Relaxed structures from a DFT study of these cases:
- HfCl4 adsorbed on a full inhibitor layer of 3-hexyne (bound by hexyne → C6H9* + ½ H2; 3.3 per nm²) on bare Mo(110)
- HfCl4 adsorbed on a full inhibitor layer of 3-hexyne (bound by hexyne → C6H9* + ½ H2; 3.3 per nm²), less one molecule per cell, on bare Mo(110)
- the reaction HfCl4 → HfCl3* + Cl* at a full inhibitor layer of 3-hexyne (bound by hexyne → C6H9* + ½ H2; 3.3 per nm²), less one molecule per cell, on bare Mo(110)
- the reaction HfCl4 → HfCl4* (between the inhibitors) at a full inhibitor layer of 3-hexyne (bound by hexyne → C6H9* + ½ H2; 3.3 per nm²), less one molecule per cell, on bare Mo(110)

They can include metastable forms and reference structures, such as a clean host or a free molecule. Learned potentials proposed many of the starting structures, and made any amorphous part.

A slab (C30Cl4H45HfMo88), relaxed in r2SCAN+rVV10 with the first 44 atoms held:
168
Lattice="12.9631 0 0 -6.1003 11.8623 0 0 0 30" pbc="T T F"
Mo 6.482 0 6
Mo 9.15 0.539 6
Mo 11.819 1.078 6
Mo 1.525 1.618 6
Mo 4.194 2.157 6
Mo 6.863 2.696 6
Mo 9.532 3.235 6
Mo -0.762 3.774 6
Mo 1.906 4.314 6
Mo 4.575 4.853 6
Mo 7.244 5.392 6
Mo -3.05 5.931 6
Mo -0.381 6.47 6
Mo 2.288 7.01 6
Mo 4.957 7.549 6
Mo 7.625 8.088 6
Mo -2.669 8.627 6
Mo 0 9.166 6
Mo 2.669 9.706 6
Mo 5.338 10.245 6
Mo -4.957 10.784 6
Mo -2.288 11.323 6
Mo 0 0 8.223
Mo 2.669 0.539 8.223
Mo 5.338 1.078 8.223
Mo 8.007 1.618 8.223
Mo 10.676 2.157 8.223
Mo 0.381 2.696 8.223
Mo 3.05 3.235 8.223
Mo 5.719 3.774 8.223
Mo 8.388 4.314 8.223
Mo -1.906 4.853 8.223
Mo 0.763 5.392 8.223
Mo 3.431 5.931 8.223
Mo 6.1 6.47 8.223
Mo 8.769 7.01 8.223
Mo -1.525 7.549 8.223
Mo 1.144 8.088 8.223
Mo 3.813 8.627 8.223
Mo 6.482 9.166 8.223
Mo -3.813 9.706 8.223
Mo -1.144 10.245 8.223
Mo 1.525 10.784 8.223
Mo 4.194 11.323 8.223
Mo 11.82 1.06 10.411
Mo 6.867 2.701 10.417
Mo 1.898 4.331 10.426
Mo -0.386 6.461 10.447
Mo 7.627 8.062 10.434
Mo -2.704 8.645 10.402
Mo 0.039 9.189 10.431
Mo 6.494 0.012 10.465
Mo 9.141 0.515 10.454
Mo 1.517 1.619 10.486
Mo 4.186 2.165 10.453
Mo 9.531 3.227 10.468
Mo -0.745 3.762 10.467
Mo 4.565 4.856 10.473
Mo 7.237 5.408 10.47
Mo 9.912 5.925 10.476
Mo 2.269 7.01 10.465
Mo 4.95 7.547 10.486
Mo 2.685 9.703 10.467
Mo 5.354 10.248 10.488
Mo -4.958 10.787 10.495
Mo -2.283 11.358 10.451
Mo -1.532 7.689 12.488
Mo -3.851 9.678 12.534
Mo -1.222 10.183 12.547
Mo 10.711 2.144 12.609
Mo 0.379 2.691 12.588
Mo 5.732 3.756 12.613
Mo 8.394 4.256 12.634
Mo 1.222 8.128 12.645
Mo 6.495 9.104 12.634
Mo 4.222 11.291 12.638
Mo 0.08 0.015 12.738
Mo 2.789 0.504 12.732
Mo 5.404 1.145 12.653
Mo 8.048 1.594 12.669
Mo 3.034 3.2 12.661
Mo 0.652 5.494 12.699
Mo 3.466 5.921 12.653
Mo 6.126 6.434 12.659
Mo 8.82 6.965 12.684
Mo 3.792 8.639 12.663
Mo -1.957 4.808 12.771
Mo 1.418 10.782 12.809
C -0.939 6.322 14.039
C 9.08 2.724 14.133
C -2.366 6.515 14.099
C 4.064 4.352 14.156
C 5.11 5.305 14.225
C 4.87 9.68 14.216
C 5.737 10.797 14.156
C -0.26 11.45 14.151
C -1.668 11.671 14.153
C 10.146 3.623 14.325
C 0.377 6.65 14.592
H 0.549 7.773 14.559
C 8.318 1.8 14.927
C 3.492 3.245 14.881
H 8.688 7.163 14.896
C 0.749 10.843 14.973
C 6.731 11.381 14.997
H 2.575 0.267 15.138
H 4.248 2.551 15.236
H 6.535 2.981 15.254
H 1.469 3.85 15.285
C -3.288 6.769 15.266
H 1.528 11.527 15.297
H 12.608 0.504 15.392
H 8.918 1.023 15.402
H 6.214 6.736 15.38
H 3.565 8.441 15.386
H -4.969 9.671 15.43
C -2.561 11.629 15.374
H -0.544 2.575 15.526
C 5.74 5.753 15.537
H -2.839 10.587 15.545
C 4.398 9.141 15.558
H 9.401 5.829 15.747
H -0.414 9.177 15.708
C 7.197 2.298 15.792
C 2.278 3.302 15.768
C 10.637 3.764 15.765
H 6.572 5.078 15.766
H -2.488 8.696 15.801
H -1.778 4.697 15.9
H 1.916 2.29 15.972
C 0.8 6.228 15.985
H 5.199 8.538 16
C 0.453 9.775 15.992
C 7.474 10.481 15.956
H 11.013 1.653 16.079
H 1.885 6.163 16.072
H 1.306 9.103 16.115
H 3.175 10.837 16.091
H 6.599 1.481 16.198
C 11.536 2.607 16.172
H 0.384 5.254 16.239
C -2.761 7.76 16.29
H 9.771 3.793 16.434
H 3.931 6.45 16.509
C 3.958 10.222 16.536
H 4.259 1.407 16.63
H -4.76 11.03 16.55
C 4.078 0.337 16.68
H 7.592 2.885 16.655
H 2.48 3.786 16.735
C 4.793 5.819 16.728
H 0.443 6.944 16.736
H 6.783 10.009 16.665
H -1.869 7.359 16.776
H 4.786 10.884 16.796
H 4.428 4.823 16.981
H 0.254 10.206 16.981
H -1.087 11.715 16.956
H -3.509 7.97 17.058
H -1.093 2.715 17.208
H 3.36 0.163 17.485
H 3.566 9.784 17.457
H 5.302 6.228 17.604
Cl 8.262 5.126 18.408
Cl 9.058 1.298 18.561
Cl 5.425 2.615 18.962
Hf 7.679 3.034 19.22
Cl 7.998 3.19 21.493

A slab (C30H45Mo88), relaxed in r2SCAN+rVV10 with the first 44 atoms held:
163
Lattice="12.9631 0 0 -6.1003 11.8623 0 0 0 25" pbc="T T F"
Mo 6.482 0 6
Mo 9.15 0.539 6
Mo 11.819 1.078 6
Mo 1.525 1.618 6
Mo 4.194 2.157 6
Mo 6.863 2.696 6
Mo 9.532 3.235 6
Mo -0.762 3.774 6
Mo 1.906 4.314 6
Mo 4.575 4.853 6
Mo 7.244 5.392 6
Mo -3.05 5.931 6
Mo -0.381 6.47 6
Mo 2.288 7.01 6
Mo 4.957 7.549 6
Mo 7.625 8.088 6
Mo -2.669 8.627 6
Mo 0 9.166 6
Mo 2.669 9.706 6
Mo 5.338 10.245 6
Mo -4.957 10.784 6
Mo -2.288 11.323 6
Mo 0 0 8.223
Mo 2.669 0.539 8.223
Mo 5.338 1.078 8.223
Mo 8.007 1.618 8.223
Mo 10.676 2.157 8.223
Mo 0.381 2.696 8.223
Mo 3.05 3.235 8.223
Mo 5.719 3.774 8.223
Mo 8.388 4.314 8.223
Mo -1.906 4.853 8.223
Mo 0.763 5.392 8.223
Mo 3.431 5.931 8.223
Mo 6.1 6.47 8.223
Mo 8.769 7.01 8.223
Mo -1.525 7.549 8.223
Mo 1.144 8.088 8.223
Mo 3.813 8.627 8.223
Mo 6.482 9.166 8.223
Mo -3.813 9.706 8.223
Mo -1.144 10.245 8.223
Mo 1.525 10.784 8.223
Mo 4.194 11.323 8.223
Mo 11.834 1.048 10.449
Mo 4.187 2.172 10.448
Mo 6.861 2.697 10.421
Mo 1.903 4.334 10.42
Mo -0.385 6.462 10.441
Mo 7.628 8.065 10.434
Mo -2.704 8.641 10.396
Mo 0.042 9.186 10.42
Mo -2.29 11.356 10.447
Mo 6.489 0.011 10.467
Mo 9.146 0.514 10.465
Mo 1.516 1.628 10.466
Mo 9.54 3.222 10.481
Mo -0.752 3.77 10.475
Mo 4.565 4.855 10.476
Mo 7.239 5.4 10.466
Mo 9.911 5.921 10.49
Mo 2.272 7.008 10.452
Mo 4.96 7.547 10.484
Mo 2.682 9.711 10.464
Mo 5.347 10.25 10.493
Mo -4.956 10.779 10.481
Mo -1.531 7.683 12.49
Mo -1.228 10.172 12.527
Mo 10.68 2.171 12.639
Mo 0.388 2.768 12.551
Mo 5.732 3.747 12.613
Mo 8.392 4.267 12.647
Mo 6.15 6.437 12.644
Mo 8.835 6.939 12.649
Mo 1.218 8.118 12.631
Mo 3.781 8.616 12.639
Mo -3.853 9.686 12.55
Mo -0.008 0.067 12.713
Mo 2.776 0.482 12.667
Mo 5.374 1.133 12.673
Mo 8.023 1.595 12.66
Mo 3.04 3.203 12.67
Mo 0.664 5.505 12.689
Mo 3.47 5.915 12.651
Mo 6.516 9.148 12.667
Mo 4.197 11.287 12.658
Mo -1.968 4.814 12.838
Mo 1.411 10.783 12.821
C -0.909 6.324 14.068
C -0.3 11.434 14.135
C 9.033 2.717 14.158
C 4.078 4.358 14.159
C 5.129 5.309 14.216
C -2.311 6.625 14.186
C 4.789 9.589 14.225
C 5.779 10.604 14.172
C -1.73 11.604 14.167
C 10.094 3.614 14.38
H 0.907 0.826 14.529
H 0.577 7.787 14.541
C 0.431 6.662 14.567
C 11.807 0.042 14.747
C 8.226 1.785 14.897
C 3.518 3.248 14.892
C 0.708 10.828 14.967
H 10.863 0.336 15.203
H 4.282 2.557 15.242
H 6.538 3.074 15.229
C 0.051 0.76 15.264
H 1.457 3.732 15.326
H -3.591 7.973 15.255
H -3.558 11.653 15.315
H 8.796 0.984 15.37
H 6.219 6.751 15.376
C -3.085 7.016 15.444
H 3.405 8.409 15.361
H 1.449 11.518 15.358
H -0.173 1.791 15.534
C 5.787 5.748 15.521
C -2.507 11.386 15.469
H 9.062 6.298 15.6
H -0.436 9.113 15.559
C 4.277 9.052 15.556
H 6.651 5.1 15.699
H -2.522 10.304 15.653
C 7.089 2.287 15.75
C 2.33 3.303 15.818
C 10.533 3.885 15.817
H -1.415 4.286 15.787
H 2.033 6.113 15.912
C 0.948 6.23 15.923
C 0.378 9.731 15.94
H 6.385 1.488 15.984
H 5.049 8.386 15.955
H 0.492 0.232 16.121
H 2.074 2.29 16.134
H 1.242 9.088 16.122
H 9.905 4.691 16.2
H 0.513 5.277 16.219
H 3.187 10.801 16.242
H 10.994 1.855 16.505
H 3.989 6.334 16.593
C 3.917 10.083 16.619
C 4.1 0.226 16.726
H 4.007 1.308 16.66
H 7.438 2.708 16.705
H 2.525 3.891 16.726
H 0.689 6.96 16.699
C -2.28 7.159 16.734
H -1.549 7.963 16.656
C 10.474 2.75 16.839
C 4.888 5.737 16.751
H 0.068 10.124 16.917
H -0.955 11.855 16.919
H 4.578 4.718 16.985
H -1.74 6.245 16.98
H 4.797 10.633 16.956
H 9.453 2.465 17.082
H 3.479 9.587 17.489
H 5.416 6.14 17.617
H -2.949 7.396 17.564
H -2.583 11.756 17.589
H 10.954 3.082 17.764

A slab (C30Cl4H45HfMo88), relaxed in r2SCAN+rVV10 with the first 44 atoms held:
168
Lattice="12.9631 0 0 -6.1003 11.8623 0 0 0 30" pbc="T T F"
Mo 6.482 0 6
Mo 9.15 0.539 6
Mo 11.819 1.078 6
Mo 1.525 1.618 6
Mo 4.194 2.157 6
Mo 6.863 2.696 6
Mo 9.532 3.235 6
Mo -0.762 3.774 6
Mo 1.906 4.314 6
Mo 4.575 4.853 6
Mo 7.244 5.392 6
Mo -3.05 5.931 6
Mo -0.381 6.47 6
Mo 2.288 7.01 6
Mo 4.957 7.549 6
Mo 7.625 8.088 6
Mo -2.669 8.627 6
Mo 0 9.166 6
Mo 2.669 9.706 6
Mo 5.338 10.245 6
Mo -4.957 10.784 6
Mo -2.288 11.323 6
Mo 0 0 8.223
Mo 2.669 0.539 8.223
Mo 5.338 1.078 8.223
Mo 8.007 1.618 8.223
Mo 10.676 2.157 8.223
Mo 0.381 2.696 8.223
Mo 3.05 3.235 8.223
Mo 5.719 3.774 8.223
Mo 8.388 4.314 8.223
Mo -1.906 4.853 8.223
Mo 0.763 5.392 8.223
Mo 3.431 5.931 8.223
Mo 6.1 6.47 8.223
Mo 8.769 7.01 8.223
Mo -1.525 7.549 8.223
Mo 1.144 8.088 8.223
Mo 3.813 8.627 8.223
Mo 6.482 9.166 8.223
Mo -3.813 9.706 8.223
Mo -1.144 10.245 8.223
Mo 1.525 10.784 8.223
Mo 4.194 11.323 8.223
Mo 9.145 0.533 10.446
Mo 11.838 1.064 10.429
Mo 4.193 2.162 10.438
Mo 6.866 2.713 10.407
Mo 1.907 4.323 10.405
Mo -0.381 6.458 10.443
Mo 2.276 7.014 10.438
Mo -2.7 8.637 10.404
Mo 0.023 9.176 10.425
Mo 6.491 0.005 10.453
Mo 1.525 1.619 10.465
Mo 9.537 3.24 10.49
Mo -0.748 3.766 10.482
Mo 4.568 4.859 10.473
Mo 7.236 5.403 10.461
Mo 9.913 5.924 10.511
Mo 4.969 7.569 10.499
Mo 7.638 8.079 10.47
Mo 2.683 9.708 10.457
Mo 5.328 10.252 10.478
Mo -4.973 10.773 10.514
Mo -2.306 11.328 10.459
Mo -1.24 10.136 12.536
Mo 5.401 1.142 12.617
Mo 8.048 1.584 12.646
Mo 10.707 2.182 12.624
Mo 0.376 2.694 12.581
Mo 3.024 3.18 12.645
Mo 5.743 3.736 12.609
Mo 0.73 5.467 12.644
Mo 3.473 5.899 12.611
Mo 8.795 6.945 12.614
Mo -1.534 7.612 12.56
Mo 1.2 8.117 12.594
Mo -3.841 9.703 12.648
Mo 4.197 11.33 12.616
Mo 12.918 0.027 12.652
Mo 2.757 0.482 12.689
Mo 8.418 4.26 12.682
Mo 6.142 6.428 12.658
Mo 3.791 8.65 12.657
Mo 6.523 9.142 12.75
Mo 1.407 10.776 12.768
Mo -1.917 4.827 12.863
C 9.084 2.656 14.147
C 4.071 4.325 14.113
C -0.652 6.239 14.132
C -0.263 11.457 14.091
C -1.675 11.657 14.099
C 5.076 5.318 14.176
C 4.788 9.78 14.16
C 5.745 10.826 14.281
C 10.093 3.618 14.364
C -1.973 6.612 14.39
C 0.712 6.643 14.517
H 0.717 7.781 14.515
H 0.771 0.749 14.912
C 8.43 1.596 14.875
C 3.507 3.224 14.855
H 3.471 8.237 14.869
Cl 7.959 8.891 14.919
C 0.655 10.741 14.915
H 2.721 0.558 15.088
H 9.124 0.824 15.215
H 4.283 2.532 15.165
H 6.23 6.771 15.246
C 4.202 8.978 15.299
H 1.521 11.302 15.251
C -2.526 11.766 15.341
H 6.529 2.445 15.423
H 1.455 3.654 15.426
C 5.597 5.897 15.474
H -0.755 9.241 15.539
H 2.457 5.958 15.623
H -2.961 10.789 15.564
C -2.55 7.003 15.732
H -2.803 8.063 15.672
H 4.989 8.34 15.703
C 6.108 11.237 15.675
C 10.558 3.83 15.8
H -1.456 4.361 15.763
H 7.26 4.567 15.757
C 1.418 6.243 15.799
C 0.355 0.388 15.868
C 7.352 1.899 15.881
C 2.381 3.273 15.857
H 9.448 6.502 15.876
C 0.172 9.704 15.888
H 11.173 1.777 16.005
H 4.75 6.289 16.049
H 0.913 8.921 16.037
H 2.903 10.53 16.111
H 2.186 2.265 16.22
H 5.2 11.578 16.178
H 6.953 0.984 16.316
H 9.846 4.494 16.299
C 6.407 4.941 16.327
H 0.912 5.404 16.27
H -4.838 11.851 16.391
H 0.06 1.251 16.46
H 4.744 1.385 16.457
H 1.414 7.061 16.527
C 3.498 9.688 16.453
C 4.207 0.455 16.618
C 10.741 2.562 16.625
H 5.802 4.089 16.641
H 7.734 2.512 16.707
H 2.632 3.884 16.733
H -0.783 7.448 16.908
H -0.015 10.131 16.88
H 9.807 2.184 17.035
C -1.673 6.825 16.969
H 2.848 8.991 16.984
H -1.2 11.599 17.045
H -1.352 5.798 17.128
H 6.776 5.448 17.219
Hf 7.104 9.982 17.245
H 4.203 10.064 17.193
H 3.432 0.631 17.367
H 11.416 2.75 17.464
H -2.234 7.144 17.849
Cl -3.592 9.794 17.897
Cl 6.16 7.995 18.029
Cl 6.331 11.431 18.914

A slab (C24Cl4H36HfMo88), relaxed in r2SCAN+rVV10 with the first 44 atoms held:
153
Lattice="12.9631 0 0 -6.1003 11.8623 0 0 0 27.5" pbc="T T F"
Mo 6.482 0 6
Mo 9.15 0.539 6
Mo 11.819 1.078 6
Mo 1.525 1.618 6
Mo 4.194 2.157 6
Mo 6.863 2.696 6
Mo 9.532 3.235 6
Mo -0.762 3.774 6
Mo 1.906 4.314 6
Mo 4.575 4.853 6
Mo 7.244 5.392 6
Mo -3.05 5.931 6
Mo -0.381 6.47 6
Mo 2.288 7.01 6
Mo 4.957 7.549 6
Mo 7.625 8.088 6
Mo -2.669 8.627 6
Mo 0 9.166 6
Mo 2.669 9.706 6
Mo 5.338 10.245 6
Mo -4.957 10.784 6
Mo -2.288 11.323 6
Mo 0 0 8.223
Mo 2.669 0.539 8.223
Mo 5.338 1.078 8.223
Mo 8.007 1.618 8.223
Mo 10.676 2.157 8.223
Mo 0.381 2.696 8.223
Mo 3.05 3.235 8.223
Mo 5.719 3.774 8.223
Mo 8.388 4.314 8.223
Mo -1.906 4.853 8.223
Mo 0.763 5.392 8.223
Mo 3.431 5.931 8.223
Mo 6.1 6.47 8.223
Mo 8.769 7.01 8.223
Mo -1.525 7.549 8.223
Mo 1.144 8.088 8.223
Mo 3.813 8.627 8.223
Mo 6.482 9.166 8.223
Mo -3.813 9.706 8.223
Mo -1.144 10.245 8.223
Mo 1.525 10.784 8.223
Mo 4.194 11.323 8.223
Mo 9.157 0.532 10.435
Mo 11.82 1.069 10.4
Mo 6.868 2.706 10.406
Mo 1.896 4.329 10.423
Mo 7.636 8.059 10.441
Mo -2.692 8.653 10.426
Mo 0.027 9.191 10.434
Mo -2.286 11.342 10.437
Mo 0.385 11.86 10.45
Mo 1.516 1.632 10.462
Mo 4.2 2.151 10.462
Mo 9.525 3.23 10.479
Mo -0.761 3.773 10.477
Mo 4.563 4.849 10.476
Mo 7.236 5.403 10.479
Mo 9.908 5.926 10.507
Mo -0.386 6.464 10.463
Mo 2.273 7.007 10.466
Mo 4.951 7.543 10.488
Mo 2.671 9.7 10.476
Mo 5.352 10.244 10.482
Mo -4.95 10.776 10.472
Mo -1.496 7.728 12.498
Mo -3.786 9.756 12.544
Mo 2.684 0.541 12.647
Mo 5.301 1.066 12.574
Mo 7.974 1.51 12.613
Mo 10.69 2.145 12.609
Mo 0.346 2.739 12.594
Mo 5.715 3.754 12.611
Mo 6.511 9.109 12.617
Mo -1.122 10.263 12.585
Mo 1.51 10.735 12.64
Mo 4.243 11.265 12.632
Mo 0.068 0.042 12.679
Mo 3.01 3.181 12.661
Mo 8.368 4.205 12.673
Mo 0.635 5.502 12.701
Mo 3.455 5.913 12.652
Mo 6.129 6.414 12.666
Mo 8.833 6.973 12.691
Mo 1.247 8.131 12.673
Mo 3.832 8.625 12.691
Mo -2.015 4.791 12.83
C -0.945 6.314 14.043
C 9.008 2.567 14.125
C -2.366 6.555 14.105
C 5.862 10.768 14.124
C 4.071 4.265 14.152
C 5.043 5.295 14.21
C 4.94 9.697 14.239
C 10.007 3.547 14.345
C 0.366 6.692 14.586
H 0.48 7.825 14.572
C 8.292 1.522 14.838
C 3.483 3.167 14.89
H 8.726 7.257 14.939
C 6.841 11.485 14.902
H 8.934 0.74 15.24
H -4.82 9.8 15.24
H 4.216 2.445 15.253
H 6.47 2.59 15.275
H 1.472 3.811 15.318
H 6.143 6.804 15.259
C -3.222 6.929 15.293
H 12.592 0.543 15.365
C 5.525 5.922 15.506
H 3.809 8.41 15.542
H -2.444 8.932 15.544
C 4.554 9.212 15.628
C 7.111 1.828 15.722
H -0.712 2.553 15.676
C -5.117 10.731 15.74
H 6.492 0.929 15.836
C 2.281 3.257 15.795
C 10.453 3.732 15.794
H 7.213 4.641 15.913
H -1.952 4.662 15.907
H 9.524 6.047 15.898
H -4.211 11.317 15.917
H 1.913 2.252 16.018
H 1.932 6.183 16.002
C 0.842 6.257 15.96
H 4.651 6.323 16.033
H 5.438 8.762 16.095
Cl 0.374 10.034 16.118
H 3.118 10.759 16.077
H 10.828 1.626 16.173
H 0.426 5.284 16.225
C -2.643 8.045 16.152
C 11.336 2.588 16.273
H 9.562 3.8 16.432
C 6.322 5.012 16.426
C 4.01 10.318 16.523
H -1.699 7.722 16.597
H 7.405 2.181 16.72
H 2.514 3.751 16.749
H 5.728 4.153 16.743
H 0.524 6.973 16.727
H 7.43 10.459 16.722
H 4.752 11.108 16.661
H -3.328 8.318 16.958
H -1.347 2.722 17.321
H 6.638 5.557 17.319
H 3.738 9.927 17.506
Cl 4.123 0.738 17.678
Hf -0.249 11.117 18.056
Cl 7.683 0.249 19.044
Cl -1.028 9.492 19.487

A slab (C24Cl4H36HfMo88), relaxed in r2SCAN+rVV10 with the first 44 atoms held:
153
Lattice="12.9631 0 0 -6.1003 11.8623 0 0 0 27.5" pbc="T T F"
Mo 6.482 0 6
Mo 9.15 0.539 6
Mo 11.819 1.078 6
Mo 1.525 1.618 6
Mo 4.194 2.157 6
Mo 6.863 2.696 6
Mo 9.532 3.235 6
Mo -0.762 3.774 6
Mo 1.906 4.314 6
Mo 4.575 4.853 6
Mo 7.244 5.392 6
Mo -3.05 5.931 6
Mo -0.381 6.47 6
Mo 2.288 7.01 6
Mo 4.957 7.549 6
Mo 7.625 8.088 6
Mo -2.669 8.627 6
Mo 0 9.166 6
Mo 2.669 9.706 6
Mo 5.338 10.245 6
Mo -4.957 10.784 6
Mo -2.288 11.323 6
Mo 0 0 8.223
Mo 2.669 0.539 8.223
Mo 5.338 1.078 8.223
Mo 8.007 1.618 8.223
Mo 10.676 2.157 8.223
Mo 0.381 2.696 8.223
Mo 3.05 3.235 8.223
Mo 5.719 3.774 8.223
Mo 8.388 4.314 8.223
Mo -1.906 4.853 8.223
Mo 0.763 5.392 8.223
Mo 3.431 5.931 8.223
Mo 6.1 6.47 8.223
Mo 8.769 7.01 8.223
Mo -1.525 7.549 8.223
Mo 1.144 8.088 8.223
Mo 3.813 8.627 8.223
Mo 6.482 9.166 8.223
Mo -3.813 9.706 8.223
Mo -1.144 10.245 8.223
Mo 1.525 10.784 8.223
Mo 4.194 11.323 8.223
Mo 9.158 0.531 10.435
Mo 11.819 1.068 10.402
Mo 6.871 2.699 10.408
Mo 1.897 4.331 10.421
Mo 7.636 8.059 10.439
Mo -2.691 8.653 10.423
Mo 0.027 9.19 10.43
Mo -2.287 11.342 10.436
Mo 1.515 1.633 10.462
Mo 4.197 2.15 10.461
Mo 9.525 3.227 10.479
Mo -0.761 3.772 10.478
Mo 4.563 4.85 10.474
Mo 7.235 5.402 10.473
Mo 9.909 5.926 10.502
Mo -0.384 6.463 10.461
Mo 2.276 7.008 10.472
Mo 4.951 7.544 10.489
Mo 2.671 9.701 10.477
Mo 5.353 10.244 10.481
Mo -4.951 10.776 10.471
Mo 0.384 11.861 10.451
Mo -1.494 7.729 12.49
Mo -3.785 9.757 12.542
Mo 2.682 0.544 12.642
Mo 5.296 1.071 12.576
Mo 7.954 1.524 12.629
Mo 10.679 2.142 12.616
Mo 0.346 2.738 12.593
Mo 5.713 3.751 12.598
Mo 6.513 9.109 12.616
Mo -1.125 10.262 12.585
Mo 1.51 10.736 12.635
Mo 4.24 11.265 12.636
Mo 0.064 0.041 12.679
Mo 3.015 3.187 12.659
Mo 8.369 4.217 12.659
Mo 0.635 5.502 12.701
Mo 3.468 5.913 12.668
Mo 6.127 6.409 12.663
Mo 8.832 6.972 12.688
Mo 1.248 8.127 12.672
Mo 3.835 8.623 12.691
Mo -2.014 4.793 12.825
C -0.95 6.319 14.035
C 9.016 2.576 14.124
C -2.37 6.563 14.096
C 5.861 10.768 14.127
C 4.065 4.274 14.165
C 5.092 5.251 14.231
C 4.95 9.689 14.233
C 10.001 3.567 14.341
C 0.357 6.681 14.594
H 0.488 7.812 14.591
C 8.203 1.633 14.869
C 3.483 3.16 14.886
H 8.728 7.277 14.931
C 6.834 11.491 14.906
H 1.447 3.772 15.25
H -4.819 9.814 15.245
H 8.75 0.791 15.293
H 4.221 2.454 15.269
H 6.577 2.983 15.308
C -3.22 6.949 15.283
H 12.576 0.546 15.368
H 6.174 6.7 15.383
C 5.729 5.705 15.539
H 3.833 8.363 15.504
H -2.443 8.955 15.511
C 4.566 9.174 15.611
H -0.755 2.538 15.715
C 2.244 3.211 15.742
C -5.12 10.744 15.744
C 7.091 2.13 15.759
C 10.435 3.756 15.793
H 6.578 5.047 15.755
H 6.329 1.352 15.902
H 1.878 2.196 15.921
H -1.949 4.674 15.905
H 9.527 6.073 15.899
Cl 0.31 10.295 15.889
H -4.216 11.334 15.918
H 1.89 6.117 16.022
C 0.805 6.217 15.966
C -2.633 8.071 16.129
H 5.453 8.724 16.075
H 3.118 10.709 16.06
H 10.754 1.643 16.183
H 0.367 5.248 16.207
C 11.281 2.594 16.293
H 9.538 3.852 16.418
H 3.919 6.365 16.537
C 4.001 10.258 16.518
H -1.683 7.753 16.564
H 2.425 3.681 16.72
C 4.791 5.742 16.739
H 0.491 6.927 16.743
H 7.431 10.471 16.727
H 4.736 11.048 16.687
H 7.451 2.434 16.751
H -3.309 8.35 16.941
H 4.44 4.738 16.981
H 11.543 2.723 17.346
H 3.711 9.847 17.488
H 5.302 6.148 17.615
Cl 4.068 0.746 17.765
Hf -0.24 11.166 17.953
Cl 7.707 0.302 18.905
Cl -0.873 9.404 19.293
